Relaxed structures: P42/nmc Zn3P2(100) on Pnma MoO3(100)

1 cell of Zn3P2(100) on 6 of MoO3(100), with [010] along [001]; the film is strained by −2.2% and −2.4% in the plane and +1.6% along its normal. The learned potential PET-MAD placed the film on the substrate, for up to three pairs of terminations. DFT then relaxed up to 6 Å on each side of the interface, with the rest of the substrate held and the rest of the film rigid, and the same atoms of each slab alone.

The interface (36 Mo, 108 O, 48 P and 72 Zn atoms), relaxed in r2SCAN+rVV10:
264
Lattice="0 7.8029 0 -11.0606 0 0 0 0 60.48" pbc="T T F"
O -10.141 0.112 7.933
O -6.455 0.112 7.933
O -2.768 0.112 7.933
O -10.141 4.014 7.933
O -6.455 4.014 7.933
O -2.768 4.014 7.933
Mo -10.141 0.282 9.59
Mo -6.454 0.282 9.59
Mo -2.768 0.282 9.59
Mo -10.141 4.184 9.59
Mo -6.454 4.184 9.59
Mo -2.768 4.184 9.59
O -10.143 2.015 9.806
O -6.456 2.015 9.806
O -2.769 2.015 9.806
O -10.143 5.917 9.806
O -6.456 5.917 9.806
O -2.769 5.917 9.806
O -8.299 3.886 10.131
O -4.612 3.886 10.131
O -0.925 3.886 10.131
O -8.299 7.787 10.131
O -4.612 7.787 10.131
O -0.925 7.787 10.131
O -10.143 0.001 11.968
O -6.456 0.001 11.968
O -2.77 0.001 11.968
O -10.143 3.903 11.968
O -6.456 3.903 11.968
O -2.77 3.903 11.968
O -8.3 1.88 12.268
O -4.614 1.88 12.268
O -0.927 1.88 12.268
O -8.3 5.781 12.268
O -4.614 5.781 12.268
O -0.927 5.781 12.268
Mo -8.297 3.609 12.495
Mo -4.61 3.609 12.495
Mo -0.923 3.609 12.495
Mo -8.297 7.51 12.495
Mo -4.61 7.51 12.495
Mo -0.923 7.51 12.495
O -8.296 3.767 14.16
O -4.609 3.767 14.16
O -0.922 3.767 14.16
O -8.296 7.669 14.16
O -4.609 7.669 14.16
O -0.922 7.669 14.16
O -10.139 1.817 14.755
O -6.452 1.817 14.755
O -2.765 1.817 14.755
O -10.139 5.718 14.755
O -6.452 5.718 14.755
O -2.765 5.718 14.755
Mo -10.139 1.651 16.421
Mo -6.452 1.651 16.421
Mo -2.765 1.651 16.421
Mo -10.139 5.553 16.421
Mo -6.452 5.553 16.421
Mo -2.765 5.553 16.421
O -10.139 3.819 16.643
O -6.452 3.819 16.643
O -2.765 3.819 16.643
O -10.139 7.721 16.643
O -6.452 7.721 16.643
O -2.765 7.721 16.643
O -8.296 1.95 16.951
O -4.609 1.95 16.951
O -0.922 1.95 16.951
O -8.296 5.852 16.951
O -4.609 5.852 16.951
O -0.922 5.852 16.951
O -10.139 1.951 18.772
O -6.452 1.951 18.772
O -2.765 1.951 18.772
O -10.139 5.853 18.772
O -6.452 5.853 18.772
O -2.765 5.853 18.772
O -8.296 0.082 19.08
O -4.609 0.082 19.08
O -0.922 0.082 19.08
O -8.296 3.984 19.08
O -4.609 3.984 19.08
O -0.922 3.984 19.08
Mo -8.296 2.25 19.303
Mo -4.609 2.25 19.303
Mo -0.922 2.25 19.303
Mo -8.296 6.152 19.303
Mo -4.609 6.152 19.303
Mo -0.922 6.152 19.303
O -8.296 2.085 20.968
O -4.609 2.085 20.968
O -0.922 2.085 20.968
O -8.296 5.986 20.968
O -4.609 5.986 20.968
O -0.922 5.986 20.968
O -10.139 0.134 21.563
O -6.452 0.134 21.563
O -2.765 0.134 21.563
O -10.139 4.035 21.563
O -6.452 4.035 21.563
O -2.765 4.035 21.563
Mo -10.158 0.3 23.225
Mo -6.454 0.317 23.222
Mo -2.75 0.303 23.225
Mo -10.144 4.203 23.224
Mo -6.464 4.219 23.221
Mo -2.747 4.207 23.226
O -10.166 2.034 23.448
O -6.447 2.047 23.418
O -2.744 2.038 23.438
O -10.159 5.938 23.447
O -6.454 5.949 23.417
O -2.743 5.941 23.442
O -8.317 0.034 23.761
O -4.589 0.025 23.773
O -0.926 0.017 23.82
O -8.314 3.933 23.753
O -4.593 3.934 23.761
O -0.916 3.92 23.818
O -6.441 7.76 25.435
O -6.433 3.863 25.462
O -2.757 3.871 25.564
O -10.17 7.773 25.641
O -2.764 7.78 25.628
O -10.168 3.873 25.665
O -8.306 1.912 25.905
O -4.596 1.891 25.903
O -8.307 5.819 25.904
O -4.586 5.806 25.894
O -0.939 1.908 26.03
Mo -4.628 3.671 26.005
O -0.956 5.814 26.033
Mo -4.641 7.578 26.042
Mo -8.275 7.653 26.041
Mo -8.268 3.748 26.11
Mo -0.924 3.689 26.151
Mo -0.927 7.593 26.183
O -4.743 3.852 27.72
O -4.928 7.726 27.74
O -8.005 7.761 27.73
O -7.997 3.826 27.771
O -0.975 3.842 27.891
O -0.935 7.733 27.913
Zn -3.469 3.858 29.207
Zn -8.916 7.757 29.485
Zn -10.901 3.855 29.556
Zn -4.699 7.752 29.69
Zn -1.654 7.758 29.792
P -3.219 1.778 29.979
P -9.389 2.085 29.977
P -9.388 5.624 29.972
P -3.207 5.929 29.991
Zn -7.937 3.855 30.352
Zn -5.033 1.895 31.549
Zn -5.025 5.817 31.552
P -6.256 7.755 31.765
P -0.775 3.849 31.872
P -6.135 3.858 31.853
Zn -10.295 5.906 32.046
P -0.681 7.758 31.957
Zn -10.286 1.795 32.054
Zn -2.251 2.054 32.111
Zn -2.235 5.66 32.12
Zn -8.074 7.748 33.162
Zn -7.621 3.858 33.638
Zn -10.635 3.849 33.905
P -8.95 1.938 34.022
P -8.97 5.77 34.028
Zn -4.987 7.751 33.955
Zn -1.933 7.771 33.964
P -3.544 1.865 34.051
Zn -4.776 3.862 34.062
P -3.529 5.846 34.054
Zn -10.231 1.698 35.972
Zn -7.398 1.895 35.979
Zn -2.275 2.139 35.981
P -6.175 3.826 35.98
P -0.695 3.861 35.977
Zn -2.229 5.624 35.974
Zn -7.433 5.735 35.982
Zn -10.253 6.027 35.983
P -6.276 7.707 35.978
P -0.723 7.775 35.981
Zn -4.643 3.854 37.733
Zn -4.757 7.738 37.739
P -8.954 1.947 37.982
P -3.445 1.866 38.035
Zn -10.597 3.858 37.987
P -8.986 5.791 37.99
P -3.412 5.825 38.031
Zn -1.805 7.756 38.036
Zn -7.646 3.877 38.284
Zn -7.762 7.762 38.288
P -6.225 0 40.039
Zn -10.122 1.679 40.038
Zn -5 1.929 40.042
Zn -2.172 2.119 40.043
P -0.615 3.845 40.041
P -6.121 3.921 40.041
Zn -2.149 5.589 40.038
Zn -4.967 5.894 40.039
Zn -10.172 5.997 40.045
P -0.64 7.762 40.044
Zn -7.645 3.88 41.798
Zn -7.76 7.76 41.79
P -3.414 5.829 42.044
P -8.95 1.947 42.094
P -3.444 1.872 42.051
Zn -10.594 3.86 42.095
P -8.986 5.791 42.102
Zn -1.805 7.758 42.051
Zn -4.755 7.744 42.344
Zn -4.639 3.861 42.355
Zn -10.231 1.698 44.098
Zn -7.398 1.895 44.105
Zn -2.275 2.139 44.107
P -6.175 3.826 44.106
P -0.695 3.861 44.103
Zn -2.229 5.624 44.099
Zn -7.433 5.735 44.108
Zn -10.253 6.027 44.109
P -6.276 7.707 44.103
P -0.723 7.775 44.107
Zn -4.643 3.854 45.858
Zn -4.757 7.738 45.865
P -8.954 1.947 46.108
Zn -10.597 3.858 46.112
P -8.986 5.791 46.115
P -3.445 1.866 46.161
P -3.412 5.825 46.157
Zn -1.805 7.756 46.162
Zn -7.646 3.877 46.41
Zn -7.762 7.762 46.414
Zn -10.121 1.644 48.125
Zn -5.026 1.919 48.112
Zn -2.159 2.129 48.136
Zn -2.143 5.564 48.139
Zn -4.997 5.813 48.111
P -6.176 7.76 48.124
P -0.577 3.84 48.195
P -6.181 3.873 48.181
Zn -10.14 6.045 48.151
P -0.677 7.756 48.197
P -8.867 1.861 50.133
P -3.483 1.906 50.146
Zn -7.463 3.844 50.149
P -8.87 5.828 50.144
P -3.473 5.797 50.146
Zn -7.399 7.743 50.097
Zn -10.41 3.842 50.191
Zn -1.801 7.758 50.23
Zn -4.617 3.853 50.85
Zn -4.59 7.75 50.829
Zn -10.439 1.438 51.717
Zn -1.857 2.372 51.674
Zn -1.843 5.346 51.677
Zn -10.433 6.279 51.723
Zn -7.186 1.895 51.954
Zn -7.185 5.791 51.963
P -0.281 3.849 52.44
P -6.21 7.745 52.408
P -6.229 3.843 52.457
P -0.965 7.756 52.487

The strained slab of P42/nmc Zn3P2(100) alone (48 P and 72 Zn atoms), relaxed in r2SCAN+rVV10:
120
Lattice="0 7.8029 0 -11.0606 0 0 0 0 35.84" pbc="T T F"
P -8.963 2.054 6.51
P -8.982 5.657 6.514
P -3.448 1.736 6.586
P -3.442 5.988 6.588
Zn -10.458 3.845 6.761
Zn -4.887 7.763 6.872
Zn -1.935 7.767 6.912
Zn -4.061 3.863 7.002
Zn -8.239 7.754 7.028
Zn -7.715 3.862 7.211
Zn -9.977 1.729 8.604
P -0.777 3.85 8.627
Zn -9.997 5.975 8.608
Zn -2.187 2.02 8.73
P -5.998 3.867 8.719
Zn -2.161 5.703 8.728
P -6.427 7.756 8.672
P -0.523 7.764 8.717
Zn -5.011 1.795 8.791
Zn -4.985 5.929 8.785
Zn -7.569 3.861 10.518
Zn -7.9 7.75 10.509
P -3.446 1.853 10.743
Zn -10.709 3.848 10.681
P -3.423 5.86 10.739
Zn -1.756 7.779 10.704
P -8.984 1.99 10.771
P -9.004 5.722 10.781
Zn -4.633 3.867 11.019
Zn -4.754 7.75 11.067
Zn -10.24 1.699 12.771
Zn -7.407 1.896 12.778
Zn -2.284 2.139 12.781
P -6.184 3.826 12.779
P -0.705 3.862 12.776
Zn -2.239 5.625 12.773
Zn -7.442 5.735 12.781
Zn -10.262 6.027 12.783
P -6.285 7.708 12.777
P -0.732 7.776 12.78
Zn -4.652 3.855 14.532
Zn -4.766 7.738 14.538
P -8.964 1.948 14.781
P -3.454 1.867 14.834
Zn -10.606 3.859 14.786
P -8.995 5.792 14.789
P -3.421 5.825 14.83
Zn -1.814 7.757 14.836
Zn -7.656 3.878 15.083
Zn -7.771 7.763 15.087
P -6.234 0 16.838
Zn -10.131 1.68 16.837
Zn -5.009 1.93 16.842
Zn -2.181 2.119 16.842
P -0.624 3.846 16.84
P -6.13 3.921 16.84
Zn -2.158 5.59 16.837
Zn -4.976 5.895 16.838
Zn -10.181 5.998 16.845
P -0.649 7.763 16.844
Zn -7.654 3.88 18.597
Zn -7.769 7.761 18.589
P -3.424 5.83 18.843
P -8.96 1.948 18.893
P -3.453 1.873 18.85
Zn -10.603 3.861 18.894
P -8.995 5.792 18.902
Zn -1.814 7.759 18.851
Zn -4.764 7.745 19.143
Zn -4.649 3.862 19.154
Zn -10.24 1.699 20.897
Zn -7.407 1.896 20.904
Zn -2.284 2.139 20.907
P -6.184 3.826 20.905
P -0.705 3.862 20.902
Zn -2.239 5.625 20.898
Zn -7.442 5.735 20.907
Zn -10.262 6.027 20.908
P -6.285 7.708 20.902
P -0.732 7.776 20.906
Zn -4.652 3.855 22.657
Zn -4.766 7.738 22.664
P -8.964 1.948 22.907
Zn -10.606 3.859 22.912
P -8.995 5.792 22.915
P -3.454 1.867 22.96
P -3.421 5.825 22.956
Zn -1.814 7.757 22.961
Zn -7.656 3.878 23.209
Zn -7.771 7.763 23.213
Zn -10.13 1.645 24.925
Zn -5.035 1.92 24.912
Zn -2.168 2.13 24.935
Zn -2.152 5.565 24.938
Zn -5.006 5.813 24.91
Zn -10.149 6.045 24.95
P -6.185 7.761 24.923
P -0.586 3.84 24.994
P -6.19 3.874 24.98
P -0.686 7.757 24.996
P -8.877 1.862 26.932
P -3.492 1.906 26.945
Zn -7.473 3.845 26.948
P -8.88 5.828 26.944
P -3.482 5.797 26.945
Zn -7.408 7.744 26.896
Zn -10.419 3.843 26.99
Zn -1.81 7.759 27.029
Zn -4.627 3.854 27.649
Zn -4.599 7.75 27.628
Zn -10.448 1.438 28.517
Zn -1.867 2.373 28.474
Zn -1.852 5.346 28.476
Zn -10.442 6.28 28.523
Zn -7.196 1.896 28.753
Zn -7.194 5.792 28.763
P -0.29 3.85 29.24
P -6.219 7.746 29.207
P -6.238 3.844 29.256
P -0.974 7.757 29.287

The interface (36 Mo, 108 O, 48 P and 72 Zn atoms), relaxed in r2SCAN+rVV10:
264
Lattice="0 7.8029 0 -11.0606 0 0 0 0 57.6" pbc="T T F"
O -10.141 0.112 6.563
O -6.455 0.112 6.563
O -2.768 0.112 6.563
O -10.141 4.014 6.563
O -6.455 4.014 6.563
O -2.768 4.014 6.563
Mo -10.141 0.282 8.219
Mo -6.454 0.282 8.219
Mo -2.768 0.282 8.219
Mo -10.141 4.184 8.219
Mo -6.454 4.184 8.219
Mo -2.768 4.184 8.219
O -10.143 2.015 8.435
O -6.456 2.015 8.435
O -2.769 2.015 8.435
O -10.143 5.917 8.435
O -6.456 5.917 8.435
O -2.769 5.917 8.435
O -8.299 3.886 8.76
O -4.612 3.886 8.76
O -0.925 3.886 8.76
O -8.299 7.787 8.76
O -4.612 7.787 8.76
O -0.925 7.787 8.76
O -10.143 0.001 10.597
O -6.456 0.001 10.597
O -2.77 0.001 10.597
O -10.143 3.903 10.597
O -6.456 3.903 10.597
O -2.77 3.903 10.597
O -8.3 1.88 10.897
O -4.614 1.88 10.897
O -0.927 1.88 10.897
O -8.3 5.781 10.897
O -4.614 5.781 10.897
O -0.927 5.781 10.897
Mo -8.297 3.609 11.124
Mo -4.61 3.609 11.124
Mo -0.923 3.609 11.124
Mo -8.297 7.51 11.124
Mo -4.61 7.51 11.124
Mo -0.923 7.51 11.124
O -8.296 3.767 12.789
O -4.609 3.767 12.789
O -0.922 3.767 12.789
O -8.296 7.669 12.789
O -4.609 7.669 12.789
O -0.922 7.669 12.789
O -10.139 1.817 13.384
O -6.452 1.817 13.384
O -2.765 1.817 13.384
O -10.139 5.718 13.384
O -6.452 5.718 13.384
O -2.765 5.718 13.384
Mo -10.139 1.651 15.05
Mo -6.452 1.651 15.05
Mo -2.765 1.651 15.05
Mo -10.139 5.553 15.05
Mo -6.452 5.553 15.05
Mo -2.765 5.553 15.05
O -10.139 3.819 15.273
O -6.452 3.819 15.273
O -2.765 3.819 15.273
O -10.139 7.721 15.273
O -6.452 7.721 15.273
O -2.765 7.721 15.273
O -8.296 1.95 15.581
O -4.609 1.95 15.581
O -0.922 1.95 15.581
O -8.296 5.852 15.581
O -4.609 5.852 15.581
O -0.922 5.852 15.581
O -10.139 1.951 17.401
O -6.452 1.951 17.401
O -2.765 1.951 17.401
O -10.139 5.853 17.401
O -6.452 5.853 17.401
O -2.765 5.853 17.401
O -8.296 0.082 17.709
O -4.609 0.082 17.709
O -0.922 0.082 17.709
O -8.296 3.984 17.709
O -4.609 3.984 17.709
O -0.922 3.984 17.709
Mo -8.296 2.25 17.932
Mo -4.609 2.25 17.932
Mo -0.922 2.25 17.932
Mo -8.296 6.152 17.932
Mo -4.609 6.152 17.932
Mo -0.922 6.152 17.932
O -8.296 2.085 19.598
O -4.609 2.085 19.598
O -0.922 2.085 19.598
O -8.296 5.986 19.598
O -4.609 5.986 19.598
O -0.922 5.986 19.598
O -10.139 0.134 20.192
O -6.452 0.134 20.192
O -2.765 0.134 20.192
O -10.139 4.035 20.192
O -6.452 4.035 20.192
O -2.765 4.035 20.192
Mo -10.102 0.305 21.855
Mo -6.459 0.299 21.853
Mo -2.791 0.317 21.851
Mo -10.103 4.204 21.855
Mo -6.46 4.201 21.853
Mo -2.79 4.218 21.851
O -2.792 2.048 22.045
O -2.774 5.949 22.046
O -10.093 2.04 22.061
O -6.46 2.036 22.088
O -10.101 5.94 22.061
O -6.468 5.938 22.087
O -4.64 0.025 22.421
O -0.906 0.046 22.363
O -4.639 3.943 22.423
O -0.906 3.922 22.366
O -8.27 0.024 22.458
O -8.271 3.92 22.457
O -2.762 3.887 24.069
O -2.756 7.794 24.071
O -10.123 3.885 24.193
O -10.121 7.8 24.196
O -6.461 0.002 24.401
O -6.465 3.905 24.386
O -0.89 5.791 24.38
O -0.9 1.89 24.478
O -4.598 1.931 24.591
Mo -0.934 3.649 24.556
O -4.578 5.833 24.632
Mo -0.93 7.539 24.555
O -8.322 1.936 24.716
O -8.324 5.837 24.67
Mo -4.567 0.118 24.782
Mo -8.291 3.723 24.849
Mo -4.572 4.012 24.781
Mo -8.289 7.617 24.85
O -1.152 3.923 26.24
O -1.153 7.689 26.253
O -4.278 0.004 26.47
O -4.293 3.84 26.465
O -8.345 3.898 26.574
O -8.352 7.739 26.579
Zn -0.506 3.941 28.024
Zn -0.504 7.79 28.033
Zn -7.396 3.931 28.394
Zn -7.4 7.735 28.398
Zn -4.548 0.077 28.516
P -6.086 1.93 28.508
Zn -4.554 3.789 28.516
P -5.997 5.835 28.571
P -0.516 1.963 28.949
P -0.115 5.86 28.971
Zn -9.207 5.84 30.026
Zn -9.799 1.942 30.297
P -3.204 3.961 30.457
P -3.196 7.726 30.457
Zn -4.909 5.846 30.628
P -8.504 0.08 30.72
Zn -6.769 1.93 30.69
P -8.492 3.801 30.715
Zn -1.74 5.841 30.669
Zn -1.985 1.945 30.773
Zn -10.323 3.871 32.378
Zn -10.338 7.796 32.385
Zn -4.255 0.148 32.528
Zn -4.274 3.741 32.522
P -0.476 1.937 32.695
Zn -7.345 4.027 32.749
P -0.393 5.828 32.694
P -5.923 5.853 32.717
P -5.785 1.938 32.774
Zn -7.365 7.663 32.761
Zn -2.006 1.938 34.403
Zn -1.891 5.818 34.411
P -8.75 0.023 34.665
Zn -7.112 1.94 34.665
P -8.721 3.869 34.657
P -3.232 3.907 34.716
Zn -4.84 5.838 34.709
P -3.196 7.751 34.707
Zn -10.061 1.954 34.958
Zn -9.946 5.837 34.969
Zn -1.644 0 36.718
Zn -4.477 0.197 36.711
P -6.029 1.923 36.721
P -0.522 1.991 36.717
Zn -4.499 3.672 36.723
Zn -1.679 3.964 36.721
Zn -7.536 4.074 36.713
P -6.002 5.837 36.717
P -0.421 5.873 36.719
Zn -7.582 7.559 36.721
Zn -10.064 1.961 38.478
Zn -9.95 5.844 38.472
P -3.232 3.907 38.729
Zn -4.843 5.84 38.726
P -3.201 7.751 38.722
P -8.752 0.029 38.774
Zn -7.112 1.942 38.776
P -8.719 3.874 38.77
Zn -2.008 1.936 39.027
Zn -1.893 5.821 39.024
Zn -4.368 0.216 40.778
P -5.947 1.936 40.784
P -0.471 1.896 40.778
Zn -4.418 3.701 40.785
Zn -10.274 3.804 40.778
Zn -7.456 4.109 40.777
P -0.367 5.777 40.781
P -5.922 5.853 40.781
Zn -7.479 7.58 40.782
Zn -10.307 7.769 40.782
Zn -2.006 1.938 42.529
Zn -1.891 5.818 42.537
P -8.75 0.023 42.791
Zn -7.112 1.94 42.791
P -8.721 3.869 42.783
P -3.232 3.907 42.842
Zn -4.84 5.838 42.834
P -3.196 7.751 42.833
Zn -10.061 1.954 43.084
Zn -9.946 5.837 43.094
Zn -1.644 0 44.844
Zn -4.477 0.197 44.837
P -6.029 1.923 44.846
P -0.522 1.991 44.843
Zn -4.499 3.672 44.849
Zn -1.679 3.964 44.847
Zn -7.536 4.074 44.839
P -6.002 5.837 44.842
P -0.421 5.873 44.845
Zn -7.582 7.559 44.847
Zn -10.058 1.964 46.549
Zn -9.924 5.849 46.599
P -3.231 3.988 46.833
P -3.216 7.702 46.825
P -8.746 0.066 46.878
Zn -7.059 1.933 46.917
P -8.725 3.846 46.873
Zn -4.943 5.855 46.938
Zn -2.153 1.948 47.112
Zn -1.791 5.843 47.081
Zn -10.301 0.118 48.8
Zn -10.278 3.765 48.794
P -5.795 1.948 48.883
Zn -7.455 4.028 48.872
P -0.22 5.838 48.892
Zn -7.475 7.674 48.878
Zn -4.215 0.177 48.974
P -0.69 1.948 48.962
Zn -4.231 3.735 48.989
P -6.071 5.859 48.994
Zn -1.948 5.854 50.389
Zn -2.512 1.961 50.607
Zn -9.371 5.846 50.586
Zn -7.226 1.94 50.676
Zn -10.193 1.951 50.72
Zn -4.706 5.865 50.875
P -8.752 0.17 50.993
P -8.739 3.721 50.983
P -3.218 4.065 51.072
P -3.208 7.653 51.061

The strained slab of P42/nmc Zn3P2(100) alone (48 P and 72 Zn atoms), relaxed in r2SCAN+rVV10:
120
Lattice="0 7.8029 0 -11.0606 0 0 0 0 35.84" pbc="T T F"
P -6.214 1.977 6.532
P -0.434 1.966 6.619
P -5.529 5.857 6.597
P -0.445 5.878 6.574
Zn -1.419 0.017 7.069
Zn -1.388 3.925 7.077
Zn -4.764 0.304 7.227
Zn -7 4.181 7.234
Zn -4.513 3.178 7.407
Zn -7.231 7.012 7.497
Zn -9.819 2.013 8.147
Zn -9.92 5.844 8.209
Zn -7.058 1.851 8.784
P -8.675 3.948 8.831
Zn -4.601 5.79 8.848
P -8.78 0.023 8.907
P -3.145 0.065 8.853
Zn -1.58 1.929 8.937
Zn -1.705 5.894 8.882
P -3.045 3.856 8.961
P -5.961 1.927 10.839
P -5.847 5.845 10.844
P -0.407 5.794 10.847
Zn -4.323 0.242 10.908
P -0.375 1.909 10.922
Zn -4.353 3.621 10.923
Zn -10.257 3.862 10.885
Zn -7.42 4.112 10.885
Zn -7.437 7.55 10.92
Zn -10.303 7.74 10.944
Zn -1.966 1.924 12.629
Zn -1.851 5.804 12.637
P -8.71 0.009 12.891
Zn -7.072 1.926 12.891
P -8.681 3.855 12.883
P -3.192 3.893 12.942
Zn -4.8 5.824 12.934
P -3.156 7.737 12.933
Zn -10.021 1.94 13.184
Zn -9.906 5.823 13.195
Zn -4.437 0.183 14.937
P -5.989 1.909 14.947
P -0.482 1.977 14.943
Zn -4.459 3.658 14.949
Zn -1.639 3.95 14.947
Zn -7.496 4.06 14.939
P -5.962 5.823 14.943
P -0.381 5.859 14.945
Zn -7.541 7.545 14.947
Zn -1.604 7.789 14.944
Zn -10.024 1.947 16.704
Zn -9.91 5.83 16.698
P -3.161 7.737 16.948
P -8.711 0.015 17
Zn -7.072 1.928 17.002
P -8.679 3.86 16.996
P -3.192 3.893 16.955
Zn -4.803 5.826 16.952
Zn -1.853 5.807 17.25
Zn -1.968 1.922 17.253
Zn -4.328 0.202 19.003
P -5.907 1.922 19.01
P -0.431 1.882 19.004
Zn -4.378 3.687 19.011
Zn -10.234 3.79 19.004
Zn -7.415 4.095 19.003
P -5.882 5.839 19.007
P -0.327 5.763 19.007
Zn -7.438 7.566 19.008
Zn -10.267 7.755 19.008
Zn -1.966 1.924 20.755
Zn -1.851 5.804 20.763
P -8.71 0.009 21.017
Zn -7.072 1.926 21.017
P -8.681 3.855 21.009
P -3.192 3.893 21.068
Zn -4.8 5.824 21.06
P -3.156 7.737 21.059
Zn -10.021 1.94 21.31
Zn -9.906 5.823 21.32
Zn -4.437 0.183 23.063
P -5.989 1.909 23.072
P -0.482 1.977 23.069
Zn -4.459 3.658 23.075
Zn -1.639 3.95 23.073
Zn -7.496 4.06 23.065
P -5.962 5.823 23.068
P -0.381 5.859 23.071
Zn -7.541 7.545 23.073
Zn -1.604 7.789 23.07
Zn -10.018 1.95 24.774
Zn -9.883 5.835 24.825
P -8.706 0.052 25.104
Zn -7.019 1.919 25.143
P -8.684 3.832 25.099
P -3.191 3.974 25.059
P -3.176 7.688 25.051
Zn -4.902 5.841 25.164
Zn -2.113 1.934 25.338
Zn -1.751 5.829 25.307
Zn -10.261 0.104 27.026
Zn -10.238 3.751 27.02
P -5.755 1.934 27.109
Zn -7.415 4.014 27.098
P -0.18 5.824 27.118
Zn -7.435 7.66 27.104
Zn -4.175 0.163 27.2
P -0.65 1.934 27.188
Zn -4.191 3.721 27.215
P -6.031 5.845 27.22
Zn -1.908 5.84 28.615
Zn -2.472 1.947 28.833
Zn -9.331 5.832 28.812
Zn -10.153 1.937 28.946
Zn -7.186 1.926 28.902
Zn -4.666 5.851 29.101
P -8.711 0.156 29.219
P -8.698 3.707 29.209
P -3.178 4.051 29.298
P -3.168 7.639 29.287
